Relaxed structures: P-4m2 AlInAs2(100) [zincblende (110)] on P63/mmc MoTe2(0001)

5 cells of AlInAs2(100) on 12 of MoTe2(0001), with [021] along [11-20]; the film is strained by +4.7% and +2.2% in the plane and −2.0% along its normal. The learned potential PET-MAD placed the film on the substrate, for up to three pairs of terminations. DFT then relaxed up to 6 Å on each side of the interface, with the rest of the substrate held and the rest of the film rigid, and the same atoms of each slab alone.

The interface (30 Al, 60 As, 30 In, 48 Mo and 96 Te atoms), relaxed in r2SCAN+rVV10:
264
Lattice="-10.6375 0 0 3.5458 -12.2831 0 0 0 64" pbc="T T F"
Te -5.324 -11.259 6.619
Te -1.778 -11.259 6.619
Te 1.768 -11.259 6.619
Te -7.097 -8.189 6.619
Te -3.551 -8.189 6.619
Te -0.005 -8.189 6.619
Te -8.87 -5.118 6.619
Te -5.324 -5.118 6.619
Te -1.778 -5.118 6.619
Te -7.097 -2.047 6.619
Te -3.551 -2.047 6.619
Te -0.005 -2.047 6.619
Mo -7.099 -10.235 8.409
Mo -3.553 -10.235 8.409
Mo -0.007 -10.235 8.409
Mo -5.326 -7.164 8.409
Mo -1.78 -7.164 8.409
Mo 1.766 -7.164 8.409
Mo -7.099 -4.094 8.409
Mo -3.553 -4.094 8.409
Mo -0.007 -4.094 8.409
Mo -8.871 -1.023 8.409
Mo -5.326 -1.023 8.409
Mo -1.78 -1.023 8.409
Te -5.325 -11.26 10.202
Te -1.779 -11.26 10.202
Te 1.767 -11.26 10.202
Te -7.098 -8.189 10.202
Te -3.552 -8.189 10.202
Te -0.006 -8.189 10.202
Te -8.87 -5.118 10.202
Te -5.325 -5.118 10.202
Te -1.779 -5.118 10.202
Te -7.098 -2.047 10.202
Te -3.552 -2.047 10.202
Te -0.006 -2.047 10.202
Te -7.092 -10.236 13.68
Te -3.546 -10.236 13.68
Te 0 -10.236 13.68
Te -5.319 -7.165 13.68
Te -1.773 -7.165 13.68
Te 1.773 -7.165 13.68
Te -7.092 -4.094 13.68
Te -3.546 -4.094 13.68
Te 0 -4.094 13.68
Te -8.865 -1.024 13.68
Te -5.319 -1.024 13.68
Te -1.773 -1.024 13.68
Mo -5.319 -11.259 15.476
Mo -1.773 -11.259 15.476
Mo 1.773 -11.259 15.476
Mo -7.092 -8.189 15.476
Mo -3.546 -8.189 15.476
Mo 0 -8.189 15.476
Mo -8.865 -5.118 15.476
Mo -5.319 -5.118 15.476
Mo -1.773 -5.118 15.476
Mo -7.092 -2.047 15.476
Mo -3.546 -2.047 15.476
Mo 0 -2.047 15.476
Te -7.092 -10.236 17.271
Te -3.546 -10.236 17.271
Te 0 -10.236 17.271
Te -5.319 -7.165 17.271
Te -1.773 -7.165 17.271
Te 1.773 -7.165 17.271
Te -7.092 -4.094 17.271
Te -3.546 -4.094 17.271
Te 0 -4.094 17.271
Te -8.865 -1.024 17.271
Te -5.319 -1.024 17.271
Te -1.773 -1.024 17.271
Te -5.319 -11.259 20.8
Te -1.773 -11.259 20.8
Te 1.773 -11.259 20.8
Te -7.092 -8.189 20.8
Te -3.546 -8.189 20.8
Te 0 -8.189 20.8
Te -8.865 -5.118 20.8
Te -5.319 -5.118 20.8
Te -1.773 -5.118 20.8
Te -7.092 -2.047 20.8
Te -3.546 -2.047 20.8
Te 0 -2.047 20.8
Mo -7.092 -10.236 22.595
Mo -3.546 -10.236 22.595
Mo 0 -10.236 22.595
Mo -5.319 -7.165 22.595
Mo -1.773 -7.165 22.595
Mo 1.773 -7.165 22.595
Mo -7.092 -4.094 22.595
Mo -3.546 -4.094 22.595
Mo 0 -4.094 22.595
Mo -8.865 -1.024 22.595
Mo -5.319 -1.024 22.595
Mo -1.773 -1.024 22.595
Te -5.319 -11.259 24.391
Te -1.773 -11.259 24.391
Te 1.773 -11.259 24.391
Te -7.092 -8.189 24.391
Te -3.546 -8.189 24.391
Te 0 -8.189 24.391
Te -8.865 -5.118 24.391
Te -5.319 -5.118 24.391
Te -1.773 -5.118 24.391
Te -7.092 -2.047 24.391
Te -3.546 -2.047 24.391
Te 0 -2.047 24.391
Te 0.004 -4.085 27.837
Te -1.771 -1.006 27.841
Te -7.057 -10.213 27.851
Te -3.53 -10.214 27.895
Te 0 -10.225 27.857
Te 1.79 -7.151 27.85
Te -5.301 -7.141 27.885
Te -1.783 -7.148 27.861
Te -7.054 -4.066 27.87
Te -3.54 -4.075 27.884
Te -8.846 -1.009 27.876
Te -5.318 -0.994 27.878
Mo 1.806 -11.235 29.623
Mo -0.003 -8.169 29.633
Mo -8.847 -5.083 29.624
Mo -0.01 -2.048 29.634
Mo -5.314 -11.241 29.671
Mo -1.758 -11.245 29.687
Mo -7.077 -8.18 29.658
Mo -3.535 -8.162 29.684
Mo -5.309 -5.104 29.689
Mo -1.747 -5.107 29.657
Mo -7.071 -2.033 29.679
Mo -3.539 -2.007 29.656
Te 0.053 -10.211 31.419
Te 1.765 -7.129 31.392
Te -3.511 -4.057 31.438
Te 0.028 -4.085 31.437
Te -8.888 -1.031 31.422
Te -1.757 -0.98 31.428
Te -7.088 -10.22 31.465
Te -3.544 -10.215 31.472
Te -5.322 -7.157 31.478
Te -1.745 -7.143 31.47
Te -7.097 -4.086 31.473
Te -5.299 -1.006 31.488
As -4.651 -5.17 34.741
As -1.122 -2.698 34.737
As -1.139 -10.083 34.759
As -8.183 -7.651 34.768
As -8.19 -0.234 34.764
In -3.681 -10.171 35.312
In -0.116 -7.742 35.277
In -7.204 -5.282 35.268
In -3.675 -2.816 35.296
In -0.113 -0.356 35.294
As -1.365 -6.053 36.837
Al -0.374 -3.726 36.842
As -8.455 -3.594 36.831
Al -0.378 -11.089 36.862
As 2.176 -10.96 36.854
Al -7.467 -8.634 36.894
As -4.922 -8.492 36.87
Al -3.922 -6.175 36.858
Al -7.466 -1.261 36.866
As -4.916 -1.131 36.855
As -1.193 -9.954 38.932
In -3.889 -9.879 38.921
As -8.293 -7.489 38.944
In -0.35 -7.416 38.915
In -7.438 -4.955 38.91
As -4.739 -5.039 38.927
As -1.189 -2.594 38.92
In -3.887 -2.505 38.919
As -8.289 -0.131 38.933
In -0.35 -0.055 38.919
Al -0.357 -11.114 40.951
As 2.193 -10.977 40.952
Al -7.449 -8.657 40.951
As -4.898 -8.521 40.952
Al -3.903 -6.2 40.951
As -1.353 -6.064 40.952
Al -0.357 -3.744 40.951
As -8.444 -3.608 40.952
Al -7.449 -1.287 40.951
As -4.898 -1.151 40.952
As -1.203 -9.96 42.98
In -3.893 -9.885 42.981
As -8.295 -7.503 42.98
In -0.348 -7.428 42.981
In -7.439 -4.972 42.981
As -4.749 -5.047 42.98
As -1.203 -2.59 42.98
In -3.893 -2.515 42.981
As -8.295 -0.133 42.98
In -0.348 -0.058 42.981
Al -0.357 -11.114 45.009
As 2.193 -10.977 45.01
Al -7.449 -8.657 45.009
As -4.898 -8.521 45.01
Al -3.903 -6.2 45.009
As -1.353 -6.064 45.01
Al -0.357 -3.744 45.009
As -8.444 -3.608 45.01
Al -7.449 -1.287 45.009
As -4.898 -1.151 45.01
As -1.203 -9.96 47.038
In -3.893 -9.885 47.039
As -8.295 -7.503 47.038
In -0.348 -7.428 47.039
In -7.439 -4.972 47.039
As -4.749 -5.047 47.038
As -1.203 -2.59 47.038
In -3.893 -2.515 47.039
As -8.295 -0.133 47.038
In -0.348 -0.058 47.039
Al -0.357 -11.114 49.067
As 2.193 -10.977 49.068
Al -7.449 -8.657 49.067
As -4.898 -8.521 49.068
Al -3.903 -6.2 49.067
As -1.353 -6.064 49.068
Al -0.357 -3.744 49.067
As -8.444 -3.608 49.068
Al -7.449 -1.287 49.067
As -4.898 -1.151 49.068
As -1.203 -9.96 51.096
In -3.893 -9.885 51.097
As -8.295 -7.503 51.096
In -0.348 -7.428 51.097
In -7.439 -4.972 51.097
As -4.749 -5.047 51.096
As -1.203 -2.59 51.096
In -3.893 -2.515 51.097
As -8.295 -0.133 51.096
In -0.348 -0.058 51.097
Al -0.353 -11.127 53.104
Al -7.445 -8.671 53.104
Al -3.899 -6.214 53.104
Al -0.353 -3.757 53.104
Al -7.445 -1.301 53.104
As 2.204 -11.001 53.15
As -4.888 -8.544 53.15
As -1.342 -6.088 53.15
As -8.434 -3.631 53.15
As -4.888 -1.175 53.15
As -1.221 -9.936 55.115
As -8.312 -7.479 55.115
As -4.767 -5.022 55.115
As -1.221 -2.566 55.115
As -8.312 -0.109 55.115
In -3.907 -9.872 55.259
In -0.362 -7.416 55.259
In -7.453 -4.959 55.259
In -3.908 -2.503 55.259
In -0.362 -0.046 55.259
Al -0.133 -11.427 56.706
Al -7.225 -8.971 56.706
Al -3.679 -6.514 56.706
Al -0.133 -4.057 56.706
Al -7.225 -1.601 56.706
As 2.251 -11.068 57.41
As -4.841 -8.611 57.41
As -1.295 -6.154 57.41
As -8.387 -3.698 57.41
As -4.841 -1.241 57.41

The strained slab of P-4m2 AlInAs2(100) [zincblende (110)] alone (30 Al, 60 As and 30 In atoms), relaxed in r2SCAN+rVV10:
120
Lattice="-10.6375 0 0 3.5458 -12.2831 0 0 0 35.84" pbc="T T F"
As -1.101 -10.09 6.573
As -8.193 -7.633 6.573
As -4.647 -5.176 6.573
As -1.101 -2.72 6.573
As -8.192 -0.263 6.573
In -3.636 -10.225 7.201
In -0.091 -7.769 7.2
In -7.183 -5.312 7.201
In -3.636 -2.856 7.2
In -0.09 -0.399 7.201
Al -0.368 -11.099 8.691
As 2.186 -10.97 8.712
Al -7.459 -8.643 8.691
As -4.905 -8.513 8.712
Al -3.914 -6.186 8.691
As -1.359 -6.057 8.712
Al -0.368 -3.73 8.691
As -8.451 -3.6 8.712
Al -7.459 -1.273 8.691
As -4.905 -1.143 8.712
As -1.187 -9.962 10.772
In -3.887 -9.879 10.784
As -8.278 -7.505 10.772
In -0.341 -7.423 10.784
In -7.432 -4.966 10.784
As -4.733 -5.048 10.772
As -1.187 -2.592 10.772
In -3.886 -2.509 10.784
As -8.278 -0.135 10.772
In -0.341 -0.053 10.784
Al -0.357 -11.108 12.805
As 2.193 -10.972 12.806
Al -7.449 -8.651 12.805
As -4.899 -8.515 12.806
Al -3.903 -6.194 12.805
As -1.353 -6.058 12.806
Al -0.357 -3.738 12.805
As -8.445 -3.602 12.806
Al -7.449 -1.281 12.805
As -4.899 -1.145 12.806
As -1.204 -9.954 14.834
In -3.894 -9.879 14.835
As -8.295 -7.497 14.834
In -0.348 -7.422 14.835
In -7.44 -4.966 14.835
As -4.75 -5.041 14.834
As -1.204 -2.584 14.834
In -3.894 -2.509 14.835
As -8.295 -0.127 14.834
In -0.348 -0.052 14.835
Al -0.357 -11.108 16.863
As 2.193 -10.972 16.864
Al -7.449 -8.651 16.863
As -4.899 -8.515 16.864
Al -3.903 -6.194 16.863
As -1.353 -6.058 16.864
Al -0.357 -3.738 16.863
As -8.445 -3.602 16.864
Al -7.449 -1.281 16.863
As -4.899 -1.145 16.864
As -1.204 -9.954 18.892
In -3.894 -9.879 18.893
As -8.295 -7.497 18.892
In -0.348 -7.422 18.893
In -7.44 -4.966 18.893
As -4.75 -5.041 18.892
As -1.204 -2.584 18.892
In -3.894 -2.509 18.893
As -8.295 -0.127 18.892
In -0.348 -0.052 18.893
Al -0.357 -11.108 20.921
As 2.193 -10.972 20.922
Al -7.449 -8.651 20.921
As -4.899 -8.515 20.922
Al -3.903 -6.194 20.921
As -1.353 -6.058 20.922
Al -0.357 -3.738 20.921
As -8.445 -3.602 20.922
Al -7.449 -1.281 20.921
As -4.899 -1.145 20.922
As -1.204 -9.954 22.95
In -3.894 -9.879 22.951
As -8.295 -7.497 22.95
In -0.348 -7.422 22.951
In -7.44 -4.966 22.951
As -4.75 -5.041 22.95
As -1.204 -2.584 22.95
In -3.894 -2.509 22.951
As -8.295 -0.127 22.95
In -0.348 -0.052 22.951
Al -0.354 -11.121 24.958
As 2.203 -10.995 25.004
Al -7.445 -8.665 24.958
As -4.889 -8.538 25.004
Al -3.9 -6.208 24.958
As -1.343 -6.082 25.004
Al -0.354 -3.751 24.958
As -8.434 -3.625 25.004
Al -7.445 -1.295 24.958
As -4.888 -1.169 25.004
As -1.221 -9.93 26.969
As -8.313 -7.473 26.969
As -4.767 -5.017 26.969
As -1.221 -2.56 26.969
As -8.313 -0.103 26.969
In -3.908 -9.867 27.113
In -0.362 -7.41 27.113
In -7.454 -4.953 27.113
In -3.908 -2.497 27.113
In -0.362 -0.04 27.113
Al -0.134 -11.421 28.56
Al -7.226 -8.965 28.56
Al -3.68 -6.508 28.56
Al -0.134 -4.051 28.56
Al -7.226 -1.595 28.56
As 2.25 -11.062 29.264
As -4.842 -8.605 29.264
As -1.296 -6.148 29.264
As -8.388 -3.692 29.264
As -4.842 -1.235 29.264

The interface (30 Al, 60 As, 30 In, 48 Mo and 96 Te atoms), relaxed in r2SCAN+rVV10:
264
Lattice="-10.6375 0 0 3.5458 -12.2831 0 0 0 64" pbc="T T F"
Te -5.324 -11.259 6.597
Te -1.778 -11.259 6.597
Te 1.768 -11.259 6.597
Te -7.097 -8.189 6.597
Te -3.551 -8.189 6.597
Te -0.005 -8.189 6.597
Te -8.87 -5.118 6.597
Te -5.324 -5.118 6.597
Te -1.778 -5.118 6.597
Te -7.097 -2.047 6.597
Te -3.551 -2.047 6.597
Te -0.005 -2.047 6.597
Mo -7.099 -10.235 8.386
Mo -3.553 -10.235 8.386
Mo -0.007 -10.235 8.386
Mo -5.326 -7.164 8.386
Mo -1.78 -7.164 8.386
Mo 1.766 -7.164 8.386
Mo -7.099 -4.094 8.386
Mo -3.553 -4.094 8.386
Mo -0.007 -4.094 8.386
Mo -8.871 -1.023 8.386
Mo -5.326 -1.023 8.386
Mo -1.78 -1.023 8.386
Te -5.325 -11.26 10.18
Te -1.779 -11.26 10.18
Te 1.767 -11.26 10.18
Te -7.098 -8.189 10.18
Te -3.552 -8.189 10.18
Te -0.006 -8.189 10.18
Te -8.87 -5.118 10.18
Te -5.325 -5.118 10.18
Te -1.779 -5.118 10.18
Te -7.098 -2.047 10.18
Te -3.552 -2.047 10.18
Te -0.006 -2.047 10.18
Te -7.092 -10.236 13.658
Te -3.546 -10.236 13.658
Te 0 -10.236 13.658
Te -5.319 -7.165 13.658
Te -1.773 -7.165 13.658
Te 1.773 -7.165 13.658
Te -7.092 -4.094 13.658
Te -3.546 -4.094 13.658
Te 0 -4.094 13.658
Te -8.865 -1.024 13.658
Te -5.319 -1.024 13.658
Te -1.773 -1.024 13.658
Mo -5.319 -11.259 15.453
Mo -1.773 -11.259 15.453
Mo 1.773 -11.259 15.453
Mo -7.092 -8.189 15.453
Mo -3.546 -8.189 15.453
Mo 0 -8.189 15.453
Mo -8.865 -5.118 15.453
Mo -5.319 -5.118 15.453
Mo -1.773 -5.118 15.453
Mo -7.092 -2.047 15.453
Mo -3.546 -2.047 15.453
Mo 0 -2.047 15.453
Te -7.092 -10.236 17.249
Te -3.546 -10.236 17.249
Te 0 -10.236 17.249
Te -5.319 -7.165 17.249
Te -1.773 -7.165 17.249
Te 1.773 -7.165 17.249
Te -7.092 -4.094 17.249
Te -3.546 -4.094 17.249
Te 0 -4.094 17.249
Te -8.865 -1.024 17.249
Te -5.319 -1.024 17.249
Te -1.773 -1.024 17.249
Te -5.319 -11.259 20.778
Te -1.773 -11.259 20.778
Te 1.773 -11.259 20.778
Te -7.092 -8.189 20.778
Te -3.546 -8.189 20.778
Te 0 -8.189 20.778
Te -8.865 -5.118 20.778
Te -5.319 -5.118 20.778
Te -1.773 -5.118 20.778
Te -7.092 -2.047 20.778
Te -3.546 -2.047 20.778
Te 0 -2.047 20.778
Mo -7.092 -10.236 22.573
Mo -3.546 -10.236 22.573
Mo 0 -10.236 22.573
Mo -5.319 -7.165 22.573
Mo -1.773 -7.165 22.573
Mo 1.773 -7.165 22.573
Mo -7.092 -4.094 22.573
Mo -3.546 -4.094 22.573
Mo 0 -4.094 22.573
Mo -8.865 -1.024 22.573
Mo -5.319 -1.024 22.573
Mo -1.773 -1.024 22.573
Te -5.319 -11.259 24.368
Te -1.773 -11.259 24.368
Te 1.773 -11.259 24.368
Te -7.092 -8.189 24.368
Te -3.546 -8.189 24.368
Te 0 -8.189 24.368
Te -8.865 -5.118 24.368
Te -5.319 -5.118 24.368
Te -1.773 -5.118 24.368
Te -7.092 -2.047 24.368
Te -3.546 -2.047 24.368
Te 0 -2.047 24.368
Te -7.05 -10.228 27.845
Te 0.005 -10.248 27.819
Te -1.771 -7.168 27.823
Te -3.54 -4.101 27.84
Te 0.032 -4.094 27.828
Te -5.326 -1.025 27.843
Te -1.754 -1.028 27.827
Te -3.536 -10.236 27.865
Te -5.312 -7.156 27.857
Te 1.792 -7.171 27.851
Te -7.071 -4.093 27.869
Te -8.844 -1.022 27.864
Mo -1.749 -11.269 29.641
Mo 1.798 -11.246 29.601
Mo -3.535 -8.171 29.64
Mo -0.009 -8.208 29.612
Mo -8.854 -5.117 29.643
Mo -1.737 -5.118 29.609
Mo 0.012 -2.059 29.635
Mo -3.543 -2.042 29.614
Mo -5.306 -11.264 29.666
Mo -7.068 -8.194 29.654
Mo -5.302 -5.122 29.663
Mo -7.077 -2.046 29.663
Te -7.09 -10.245 31.449
Te -3.515 -10.22 31.426
Te 0.036 -10.247 31.41
Te 1.752 -7.187 31.394
Te -1.752 -7.149 31.418
Te -3.492 -4.085 31.396
Te 0.01 -4.1 31.439
Te -8.869 -1.039 31.448
Te -5.291 -1.025 31.45
Te -1.774 -1.004 31.378
Te -5.301 -7.167 31.462
Te -7.085 -4.1 31.454
As -4.649 -11.501 34.724
As -1.121 -9.022 34.729
As -4.676 -4.138 34.75
As -1.092 -1.704 34.738
As -8.184 -6.581 34.76
Al -7.035 -11.867 35.415
Al -3.505 -9.389 35.424
Al 0.054 -6.931 35.432
Al -7.054 -4.474 35.444
Al -3.495 -2.039 35.422
In -0.175 -10.289 36.876
In -7.261 -7.833 36.913
In -3.721 -5.375 36.9
In -0.178 -2.915 36.92
In -7.268 -0.46 36.89
As 2.513 -10.358 37.006
As -4.58 -7.894 37.028
As -1.035 -5.437 37.029
As -8.135 -2.972 37.034
As -4.578 -0.527 37.011
Al -7.266 -11.535 39.043
As -4.701 -11.419 39.001
As -1.151 -8.97 38.997
Al -0.173 -6.63 39.05
As -8.25 -6.507 39.011
Al -7.262 -4.168 39.049
As -4.7 -4.049 39.006
Al -3.721 -1.709 39.046
As -1.163 -1.587 39.015
Al -3.712 -9.084 39.05
As 2.527 -10.374 41.063
In -0.163 -10.299 41.065
As -4.564 -7.918 41.063
In -7.255 -7.843 41.065
As -1.019 -5.461 41.063
In -3.709 -5.386 41.065
As -8.11 -3.004 41.063
In -0.163 -2.929 41.065
In -7.255 -0.473 41.065
As -4.564 -0.548 41.063
Al -7.264 -11.528 43.093
As -4.714 -11.392 43.093
Al -3.718 -9.071 43.093
As -1.168 -8.935 43.093
Al -0.173 -6.615 43.093
As -8.26 -6.479 43.093
Al -7.264 -4.158 43.093
As -4.714 -4.022 43.093
Al -3.718 -1.702 43.093
As -1.168 -1.565 43.093
As 2.527 -10.374 45.121
In -0.163 -10.299 45.123
As -4.564 -7.918 45.121
In -7.255 -7.843 45.123
As -1.019 -5.461 45.121
In -3.709 -5.386 45.123
As -8.11 -3.004 45.121
In -0.163 -2.929 45.123
In -7.255 -0.473 45.123
As -4.564 -0.548 45.121
Al -7.264 -11.528 47.151
As -4.714 -11.392 47.151
Al -3.718 -9.071 47.151
As -1.168 -8.935 47.151
Al -0.173 -6.615 47.151
As -8.26 -6.479 47.151
Al -7.264 -4.158 47.151
As -4.714 -4.022 47.151
Al -3.718 -1.702 47.151
As -1.168 -1.565 47.151
As 2.527 -10.374 49.179
In -0.163 -10.299 49.181
As -4.564 -7.918 49.179
In -7.255 -7.843 49.181
As -1.019 -5.461 49.179
In -3.709 -5.386 49.181
As -8.11 -3.004 49.179
In -0.163 -2.929 49.181
In -7.255 -0.473 49.181
As -4.564 -0.548 49.179
Al -7.264 -11.528 51.209
As -4.714 -11.392 51.209
Al -3.718 -9.071 51.209
As -1.168 -8.935 51.209
Al -0.173 -6.615 51.209
As -8.26 -6.479 51.209
Al -7.264 -4.158 51.209
As -4.714 -4.022 51.209
Al -3.718 -1.702 51.209
As -1.168 -1.565 51.209
As 2.548 -10.394 53.245
In -0.154 -10.309 53.215
In -7.245 -7.852 53.215
As -4.544 -7.937 53.245
As -0.998 -5.481 53.245
In -3.699 -5.395 53.215
As -8.09 -3.024 53.245
In -0.154 -2.939 53.215
As -4.544 -0.568 53.245
In -7.245 -0.482 53.215
Al -7.265 -11.539 55.326
As -4.716 -11.397 55.29
Al -3.719 -9.082 55.326
As -1.17 -8.94 55.29
Al -0.173 -6.625 55.326
As -8.261 -6.484 55.29
Al -7.265 -4.169 55.326
As -4.716 -4.027 55.29
Al -3.719 -1.712 55.326
As -1.17 -1.57 55.29
In 0.103 -10.65 56.804
In -6.989 -8.193 56.804
In -3.443 -5.736 56.804
In 0.103 -3.28 56.804
In -6.989 -0.823 56.804
As 2.637 -10.517 57.44
As -4.454 -8.06 57.44
As -0.908 -5.603 57.44
As -8 -3.147 57.44
As -4.454 -0.69 57.44

The strained slab of P-4m2 AlInAs2(100) [zincblende (110)] alone (30 Al, 60 As and 30 In atoms), relaxed in r2SCAN+rVV10:
120
Lattice="-10.6375 0 0 3.5458 -12.2831 0 0 0 35.84" pbc="T T F"
As -1.1 -9.054 6.549
As -8.192 -6.598 6.549
As -4.648 -4.143 6.549
As -1.103 -1.686 6.55
As -4.648 -11.51 6.551
Al -7.028 -11.879 7.277
Al -3.48 -9.421 7.277
Al 0.065 -6.964 7.277
Al -7.028 -4.507 7.278
Al -3.483 -2.052 7.277
In -0.171 -10.298 8.713
In -7.262 -7.842 8.713
In -3.717 -5.385 8.713
In -0.172 -2.928 8.713
In -7.263 -0.471 8.713
As 2.515 -10.362 8.854
As -4.576 -7.906 8.854
As -1.031 -5.449 8.854
As -8.123 -2.991 8.855
As -4.577 -0.535 8.854
As -4.694 -11.434 10.828
As -1.148 -8.978 10.828
As -8.239 -6.521 10.828
As -4.694 -4.065 10.828
As -1.149 -1.608 10.828
Al -7.258 -11.551 10.878
Al -3.712 -9.094 10.878
Al -0.166 -6.637 10.878
Al -7.258 -4.18 10.878
Al -3.713 -1.724 10.878
As 2.533 -10.388 12.89
In -0.157 -10.313 12.891
In -7.249 -7.857 12.891
As -4.558 -7.932 12.89
As -1.013 -5.475 12.89
In -3.703 -5.4 12.891
As -8.104 -3.018 12.89
In -0.157 -2.943 12.891
As -4.558 -0.562 12.89
In -7.249 -0.487 12.891
Al -7.258 -11.542 14.919
As -4.708 -11.406 14.919
Al -3.712 -9.085 14.919
As -1.162 -8.949 14.919
Al -0.166 -6.629 14.919
As -8.254 -6.492 14.919
Al -7.258 -4.172 14.919
As -4.708 -4.036 14.919
Al -3.712 -1.716 14.919
As -1.162 -1.579 14.919
As 2.533 -10.388 16.948
In -0.157 -10.313 16.949
In -7.249 -7.857 16.949
As -4.558 -7.932 16.948
As -1.013 -5.475 16.948
In -3.703 -5.4 16.949
As -8.104 -3.018 16.948
In -0.157 -2.943 16.949
As -4.558 -0.562 16.948
In -7.249 -0.487 16.949
Al -7.258 -11.542 18.977
As -4.708 -11.406 18.977
Al -3.712 -9.085 18.977
As -1.162 -8.949 18.977
Al -0.166 -6.629 18.977
As -8.254 -6.492 18.977
Al -7.258 -4.172 18.977
As -4.708 -4.036 18.977
Al -3.712 -1.716 18.977
As -1.162 -1.579 18.977
As 2.533 -10.388 21.006
In -0.157 -10.313 21.007
In -7.249 -7.857 21.007
As -4.558 -7.932 21.006
As -1.013 -5.475 21.006
In -3.703 -5.4 21.007
As -8.104 -3.018 21.006
In -0.157 -2.943 21.007
As -4.558 -0.562 21.006
In -7.249 -0.487 21.007
Al -7.258 -11.542 23.035
As -4.708 -11.406 23.035
Al -3.712 -9.085 23.035
As -1.162 -8.949 23.035
Al -0.166 -6.629 23.035
As -8.254 -6.492 23.035
Al -7.258 -4.172 23.035
As -4.708 -4.036 23.035
Al -3.712 -1.716 23.035
As -1.162 -1.579 23.035
In -0.147 -10.322 25.041
In -7.239 -7.866 25.041
In -3.693 -5.409 25.041
In -0.147 -2.953 25.041
In -7.239 -0.496 25.041
As 2.554 -10.408 25.071
As -4.538 -7.951 25.071
As -0.992 -5.495 25.071
As -8.084 -3.038 25.071
As -4.538 -0.582 25.071
As -4.71 -11.411 27.117
As -1.164 -8.954 27.117
As -8.255 -6.498 27.117
As -4.71 -4.041 27.117
As -1.164 -1.584 27.117
Al -7.259 -11.553 27.152
Al -3.713 -9.096 27.152
Al -0.167 -6.639 27.152
Al -7.259 -4.183 27.152
Al -3.713 -1.726 27.152
In 0.109 -10.664 28.63
In -6.983 -8.207 28.63
In -3.437 -5.75 28.63
In 0.109 -3.294 28.63
In -6.983 -0.837 28.63
As 2.643 -10.53 29.266
As -4.448 -8.074 29.266
As -0.902 -5.617 29.266
As -7.994 -3.161 29.266
As -4.448 -0.704 29.266
